Relaxed point defects in Ti15Ga5Sn4 (Cmcm)

Each is one defect in a periodic cell, named by the atoms that it adds and removes. Nearby atoms may have rearranged, and its site needn't be the most stable one. Unless it was free, the lattice is the bulk crystal's, which may come from another functional.

One interstitial N atom (Ga20NSn16Ti60, net moment 0.1 μB), relaxed in r2SCAN with the lattice free:
97
Lattice="0 -7.7628 -0.0006 13.5116 0 0 0 0.0013 16.1238" pbc="T T T"
Ti 4.338 -0.003 0.011
Ti 9.155 -0.003 0.011
Ti 1.719 -6.883 1.268
Ti 11.773 -6.883 1.268
Ga 4.112 -5.422 1.336
Ga 9.381 -5.422 1.336
Sn 13.502 -4.762 1.281
Ti 5.026 -3.003 1.261
Ti 8.467 -3.003 1.261
Sn 6.746 -0.891 1.289
Ti 6.746 -5.699 1.434
Ti 13.502 -1.818 1.422
Ga 2.628 -1.551 1.371
Ga 10.865 -1.551 1.371
Ti 4.521 -7.736 2.655
Ti 8.972 -7.736 2.655
Ti 2.223 -3.872 2.655
Ti 11.27 -3.872 2.655
Ga 6.746 -6.979 4.029
Sn 2.644 -6.262 4.032
Sn 10.849 -6.262 4.032
Ti 13.502 -5.886 4.022
Ti 5.179 -4.902 4.027
Ti 8.314 -4.902 4.027
Ga 13.502 -3.103 4.02
Sn 4.096 -2.377 4.019
Sn 9.397 -2.377 4.019
Ti 6.746 -2 4.044
Ti 1.557 -1.024 4.031
Ti 11.936 -1.024 4.031
Ti 4.526 -7.749 5.397
Ti 8.967 -7.749 5.397
Ti 2.22 -3.858 5.393
Ti 11.273 -3.858 5.393
Ti 6.746 -5.702 6.636
Ti 13.502 -1.818 6.619
Ga 4.108 -5.427 6.682
Ga 9.385 -5.427 6.682
Ga 2.633 -1.544 6.695
Ga 10.86 -1.544 6.695
Ti 1.72 -6.881 6.791
Ti 11.773 -6.881 6.791
Sn 13.502 -4.763 6.764
Ti 5.022 -3.002 6.782
Ti 8.471 -3.002 6.782
Sn 6.746 -0.879 6.792
Ti 4.354 -7.752 8.067
Ti 9.139 -7.752 8.067
Ti 2.39 -3.883 8.057
Ti 11.103 -3.883 8.057
Ti 5.019 -4.757 9.31
Ti 8.474 -4.757 9.31
Sn 13.502 -2.986 9.326
Ti 1.723 -0.873 9.341
Ti 11.77 -0.873 9.341
Sn 6.746 -6.868 9.394
Ga 2.626 -6.207 9.433
Ga 10.867 -6.207 9.433
Ga 4.109 -2.339 9.434
Ga 9.384 -2.339 9.434
Ti 13.502 -5.933 9.488
Ti 6.746 -2.066 9.512
Ti 2.194 -3.878 10.717
Ti 11.299 -3.878 10.717
Ti 4.502 -0.037 10.71
Ti 8.99 -0.037 10.71
Sn 4.061 -5.403 12.035
Sn 9.432 -5.403 12.035
Ti 1.548 -6.747 12.093
Ti 11.945 -6.747 12.093
Ga 13.502 -4.658 12.104
Ti 13.502 -1.868 12.075
Sn 2.661 -1.507 12.114
Sn 10.831 -1.507 12.114
Ga 6.746 -0.726 12.074
Ti 6.746 -5.602 12.226
Ti 5.249 -2.898 12.175
Ti 8.243 -2.898 12.175
N 6.746 -3.839 13.448
Ti 4.543 -7.755 13.457
Ti 8.95 -7.755 13.457
Ti 2.244 -3.903 13.457
Ti 11.249 -3.903 13.457
Ti 13.502 -5.935 14.687
Ti 5.153 -4.692 14.731
Ti 8.34 -4.692 14.731
Ti 6.746 -2.114 14.657
Ga 2.657 -6.199 14.752
Ga 10.836 -6.199 14.752
Sn 13.502 -2.994 14.812
Ga 4.078 -2.307 14.767
Ga 9.415 -2.307 14.767
Sn 6.746 -6.935 14.882
Ti 1.717 -0.862 14.86
Ti 11.776 -0.862 14.86
Ti 2.382 -3.879 16.12
Ti 11.111 -3.879 16.12
